Relaxed structures: F-43m CuI(111)A on P-3m1 CaCd2As2(0001)

4 cells of CuI(111)A on 4 of CaCd2As2(0001), with [1-10] along [11-20]; the film is strained by +3.9% and +3.9% in the plane and −2.6% along its normal. The learned potential PET-MAD placed the film on the substrate, for up to three pairs of terminations. DFT then relaxed up to 6 Å on each side of the interface, with the rest of the substrate held and the rest of the film rigid, and the same atoms of each slab alone.

The interface (32 As, 16 Ca, 32 Cd, 28 Cu and 28 I atoms), relaxed in r2SCAN+rVV10:
136
Lattice="8.7953 0 0 -4.3977 7.617 0 0 0 64" pbc="T T F"
Cd 2.197 1.271 7.398
Cd 6.595 1.271 7.398
Cd -0.002 5.08 7.398
Cd 4.396 5.08 7.398
As -0.004 2.54 7.968
As 4.393 2.54 7.968
As -2.203 6.349 7.968
As 2.194 6.349 7.968
Ca 0.002 0.005 9.772
Ca 4.4 0.005 9.772
Ca -2.197 3.813 9.772
Ca 2.201 3.813 9.772
As 2.198 1.27 11.453
As 6.596 1.27 11.453
As -0.001 5.078 11.453
As 4.397 5.078 11.453
Cd 0 2.539 12.365
Cd 4.398 2.539 12.365
Cd -2.199 6.348 12.365
Cd 2.199 6.348 12.365
Cd 2.199 1.27 14.271
Cd 6.597 1.27 14.271
Cd 0 5.078 14.271
Cd 4.398 5.078 14.271
As 0 2.539 15.209
As 4.398 2.539 15.209
As -2.199 6.348 15.209
As 2.199 6.348 15.209
Ca 0 0 16.895
Ca 4.398 0 16.895
Ca -2.199 3.808 16.895
Ca 2.199 3.808 16.895
As 2.199 1.27 18.582
As 6.597 1.27 18.582
As 0 5.078 18.582
As 4.398 5.078 18.582
Cd 0 2.539 19.52
Cd 4.398 2.539 19.52
Cd -2.199 6.348 19.52
Cd 2.199 6.348 19.52
Cd 2.199 1.27 21.426
Cd 6.597 1.27 21.426
Cd 0 5.078 21.426
Cd 4.398 5.078 21.426
As 0 2.539 22.364
As 4.398 2.539 22.364
As -2.199 6.348 22.364
As 2.199 6.348 22.364
Ca 0 0 24.05
Ca 4.398 0 24.05
Ca -2.199 3.808 24.05
Ca 2.199 3.808 24.05
As 2.199 1.27 25.737
As 6.597 1.27 25.737
As 0 5.078 25.737
As 4.398 5.078 25.737
Cd 0 2.539 26.675
Cd 4.398 2.539 26.675
Cd -2.199 6.348 26.675
Cd 2.199 6.348 26.675
Cd 2.199 1.27 28.581
Cd 6.597 1.27 28.581
Cd 0 5.078 28.581
Cd 4.398 5.078 28.581
As -0.001 2.537 29.499
As 4.403 2.538 29.497
As -2.197 6.341 29.5
As 2.201 6.344 29.517
Ca 0.025 0.016 31.191
Ca 4.363 0.02 31.186
Ca 2.197 3.771 31.187
Ca 6.589 3.805 31.187
As 2.187 1.272 32.882
As 6.585 1.295 32.911
As -0.04 5.064 32.897
As 4.412 5.067 32.909
Cd 2.175 6.333 33.663
Cd 0.044 2.497 33.786
Cd 4.329 2.503 33.788
Cd -2.213 6.416 33.782
Cu 6.433 1.099 35.287
Cu -0.111 4.999 35.286
Cu 4.196 5.017 35.289
I 6.469 3.736 36.42
I 2.065 3.786 36.399
I -0.094 7.504 36.4
I 4.208 7.508 36.4
Cu 2.054 3.73 38.999
Cu 6.455 3.717 39.043
Cu -0.131 7.512 39
Cu 4.233 7.512 38.995
I -0.14 2.443 39.734
I 4.246 2.445 39.732
I -2.348 6.265 39.736
I 2.049 6.254 39.761
Cu -0.145 2.446 42.346
Cu 4.253 2.446 42.346
Cu -2.343 6.254 42.346
Cu 2.054 6.254 42.346
I 2.055 1.176 43.103
I 6.452 1.176 43.103
I -0.144 4.984 43.103
I 4.254 4.984 43.103
Cu 2.054 1.176 45.71
Cu 6.452 1.176 45.71
Cu -0.144 4.985 45.71
Cu 4.253 4.985 45.71
I 2.055 3.715 46.467
I 6.452 3.715 46.467
I -0.144 7.523 46.467
I 4.254 7.523 46.467
Cu 2.054 3.715 49.074
Cu 6.452 3.715 49.074
Cu -0.144 7.524 49.074
Cu 4.253 7.524 49.074
I -0.144 2.445 49.832
I 4.254 2.445 49.832
I -2.343 6.254 49.832
I 2.055 6.254 49.832
Cu -0.145 2.446 52.439
Cu 4.253 2.446 52.439
Cu -2.343 6.254 52.439
Cu 2.054 6.254 52.439
I 4.252 4.987 53.126
I 2.058 1.174 53.161
I 6.447 1.175 53.164
I -0.146 4.994 53.154
Cu 4.293 4.971 55.696
Cu 2.08 1.174 55.807
Cu 6.481 1.18 55.813
Cu -0.123 2.428 55.783
Cu -0.127 4.962 55.795
I -0.124 7.52 56.535
I 2.103 3.731 56.599
I 6.448 3.732 56.623
I 4.269 7.482 56.618

The strained slab of F-43m CuI(111)A alone (28 Cu and 28 I atoms), relaxed in r2SCAN+rVV10:
56
Lattice="8.7953 0 0 -4.3977 7.617 0 0 0 33.6" pbc="T T F"
I 3.829 0.275 6.623
I 8.214 0.234 6.712
I 1.563 3.988 6.707
I 5.965 4.095 6.748
Cu 6.036 1.496 7.205
Cu -0.528 5.389 7.183
Cu 3.641 5.359 7.389
Cu -0.128 7.364 9.08
Cu 6.571 3.479 9.18
Cu 2.234 3.755 9.161
Cu 4.288 7.303 9.166
I -0.08 2.377 10.102
I 4.254 2.397 10.099
I -2.343 6.189 10.103
I 2.009 6.25 10.12
Cu -0.166 2.438 12.7
Cu 4.232 2.438 12.7
Cu -2.365 6.246 12.7
Cu 2.033 6.246 12.7
I 2.033 1.168 13.457
I 6.431 1.168 13.457
I -0.165 4.976 13.457
I 4.232 4.976 13.457
Cu 2.033 1.168 16.064
Cu 6.431 1.168 16.064
Cu -0.166 4.977 16.064
Cu 4.232 4.977 16.064
I 2.033 3.707 16.822
I 6.431 3.707 16.822
I -0.165 7.515 16.822
I 4.232 7.515 16.822
Cu 2.033 3.707 19.429
Cu 6.431 3.707 19.429
Cu -0.166 7.516 19.429
Cu 4.232 7.516 19.429
I -0.165 2.437 20.186
I 4.232 2.437 20.186
I -2.364 6.246 20.186
I 2.033 6.246 20.186
Cu -0.166 2.438 22.793
Cu 4.232 2.438 22.793
Cu -2.365 6.246 22.793
Cu 2.033 6.246 22.793
I 2.037 1.167 23.515
I 6.426 1.167 23.519
I -0.167 4.986 23.509
I 4.231 4.979 23.48
Cu -0.145 2.42 26.138
Cu -0.148 4.954 26.15
Cu 4.272 4.963 26.051
Cu 2.059 1.167 26.161
Cu 6.46 1.172 26.168
I -0.145 7.513 26.889
I 2.081 3.723 26.953
I 6.427 3.724 26.977
I 4.248 7.474 26.973

The interface (32 As, 16 Ca, 32 Cd, 28 Cu and 28 I atoms), relaxed in r2SCAN+rVV10:
136
Lattice="8.7953 0 0 -4.3977 7.617 0 0 0 67.2" pbc="T T F"
Cd 2.197 1.271 7.529
Cd 6.595 1.271 7.529
Cd -0.002 5.08 7.529
Cd 4.396 5.08 7.529
As -0.004 2.54 8.099
As 4.393 2.54 8.099
As -2.203 6.349 8.099
As 2.194 6.349 8.099
Ca 0.002 0.005 9.903
Ca 4.4 0.005 9.903
Ca -2.197 3.813 9.903
Ca 2.201 3.813 9.903
As 2.198 1.27 11.584
As 6.596 1.27 11.584
As -0.001 5.078 11.584
As 4.397 5.078 11.584
Cd 0 2.539 12.495
Cd 4.398 2.539 12.495
Cd -2.199 6.348 12.495
Cd 2.199 6.348 12.495
Cd 2.199 1.27 14.402
Cd 6.597 1.27 14.402
Cd 0 5.078 14.402
Cd 4.398 5.078 14.402
As 0 2.539 15.34
As 4.398 2.539 15.34
As -2.199 6.348 15.34
As 2.199 6.348 15.34
Ca 0 0 17.026
Ca 4.398 0 17.026
Ca -2.199 3.808 17.026
Ca 2.199 3.808 17.026
As 2.199 1.27 18.713
As 6.597 1.27 18.713
As 0 5.078 18.713
As 4.398 5.078 18.713
Cd 0 2.539 19.651
Cd 4.398 2.539 19.651
Cd -2.199 6.348 19.651
Cd 2.199 6.348 19.651
Cd 2.199 1.27 21.557
Cd 6.597 1.27 21.557
Cd 0 5.078 21.557
Cd 4.398 5.078 21.557
As 0 2.539 22.495
As 4.398 2.539 22.495
As -2.199 6.348 22.495
As 2.199 6.348 22.495
Ca 0 0 24.181
Ca 4.398 0 24.181
Ca -2.199 3.808 24.181
Ca 2.199 3.808 24.181
As 2.199 1.27 25.868
As 6.597 1.27 25.868
As 0 5.078 25.868
As 4.398 5.078 25.868
Cd 0 2.539 26.805
Cd 4.398 2.539 26.805
Cd -2.199 6.348 26.805
Cd 2.199 6.348 26.805
Cd 2.199 1.27 28.712
Cd 6.597 1.27 28.712
Cd 0 5.078 28.712
Cd 4.398 5.078 28.712
As 0.004 2.54 29.622
As 4.402 2.54 29.618
As -2.195 6.343 29.622
As 2.203 6.343 29.622
Ca 0.001 0.003 31.316
Ca -2.181 3.82 31.338
Ca 2.184 3.82 31.334
Ca 0 7.603 31.318
As 2.206 1.284 32.989
As 6.582 1.281 33.004
As 4.392 5.089 33.1
As -0.01 5.067 33.237
Cd 4.397 2.537 33.667
Cd 0.003 2.492 33.829
Cd -2.215 6.387 33.769
Cd 2.205 6.379 33.757
I 0.068 0.423 36.27
Cu 0.099 0.621 38.735
I 0.095 3.197 39.274
I 4.493 3.06 39.363
I -2.093 6.89 39.456
I 2.284 6.879 39.461
Cu 4.5 0.546 40.197
Cu 2.304 4.345 40.226
Cu -2.106 4.351 40.206
Cu 0.099 4.013 41.721
Cu 4.507 4.048 41.763
Cu 2.393 0.19 41.864
Cu 6.61 0.19 41.864
I 2.297 2.625 42.786
I 6.695 2.625 42.786
I 0.098 6.433 42.786
I 4.496 6.433 42.786
Cu 2.296 2.625 45.393
Cu 6.694 2.625 45.393
Cu 0.098 6.434 45.393
Cu 4.495 6.434 45.393
I 0.098 1.355 46.15
I 4.496 1.355 46.15
I -2.101 5.164 46.15
I 2.297 5.164 46.15
Cu 0.098 1.356 48.757
Cu 4.495 1.356 48.757
Cu -2.101 5.164 48.757
Cu 2.297 5.164 48.757
I 2.297 0.086 49.515
I 6.695 0.086 49.515
I 0.098 3.894 49.515
I 4.496 3.894 49.515
Cu 2.297 0.086 52.122
Cu 6.694 0.086 52.122
Cu 0.098 3.895 52.122
Cu 4.495 3.895 52.122
I 2.297 2.625 52.879
I 6.695 2.625 52.879
I 0.098 6.433 52.879
I 4.496 6.433 52.879
Cu 2.346 2.602 55.476
Cu 6.658 2.601 55.477
Cu 0.109 6.483 55.475
I 0.101 1.441 56.22
I 4.499 1.357 56.216
I -2.025 5.128 56.215
I 2.236 5.127 56.22
Cu 4.503 6.436 56.284
Cu 0.093 0.294 58.537
Cu -3.008 5.69 58.539
Cu 3.22 5.677 58.547
Cu 4.505 1.347 58.797
I 2.363 0.131 59.714
I 6.624 0.108 59.723
I 4.515 3.81 59.724

The strained slab of F-43m CuI(111)A alone (28 Cu and 28 I atoms), relaxed in r2SCAN+rVV10:
56
Lattice="8.7953 0 0 -4.3977 7.617 0 0 0 38.4" pbc="T T F"
I -0.396 1.501 7.397
Cu -0.639 1.86 9.783
I 1.676 0.509 10.579
I 6.001 0.561 10.721
I -0.578 4.335 10.702
I 3.797 4.369 10.65
Cu 3.799 1.803 11.439
Cu -2.764 5.626 11.387
Cu 1.615 5.636 11.417
Cu 2.413 0.057 12.98
Cu 4.635 3.874 13.039
Cu 6.745 0.004 13.118
Cu 0.252 3.995 13.116
I 2.3 2.685 14.058
I 6.697 2.685 14.058
I 0.101 6.493 14.058
I 4.499 6.493 14.058
Cu 2.299 2.685 16.665
Cu 6.697 2.685 16.665
Cu 0.1 6.494 16.665
Cu 4.498 6.494 16.665
I 0.101 1.415 17.422
I 4.498 1.415 17.422
I -2.098 5.224 17.422
I 2.3 5.224 17.422
Cu 0.1 1.416 20.029
Cu 4.498 1.416 20.029
Cu -2.098 5.224 20.029
Cu 2.299 5.224 20.029
I 2.3 0.146 20.787
I 6.697 0.146 20.787
I 0.101 3.954 20.787
I 4.499 3.954 20.787
Cu 2.299 0.146 23.394
Cu 6.697 0.146 23.394
Cu 0.1 3.955 23.394
Cu 4.498 3.955 23.394
I 2.3 2.685 24.151
I 6.697 2.685 24.151
I 0.101 6.493 24.151
I 4.499 6.493 24.151
Cu 2.349 2.662 26.748
Cu 6.661 2.661 26.749
Cu 0.112 6.544 26.748
I 4.502 1.417 27.488
I 0.104 1.501 27.492
I -2.022 5.188 27.487
I 2.238 5.187 27.492
Cu 4.506 6.496 27.556
Cu 0.096 0.354 29.809
Cu -3.005 5.75 29.812
Cu 3.222 5.737 29.819
Cu 4.508 1.407 30.069
I 2.366 0.192 30.986
I 6.627 0.168 30.995
I 4.518 3.87 30.996
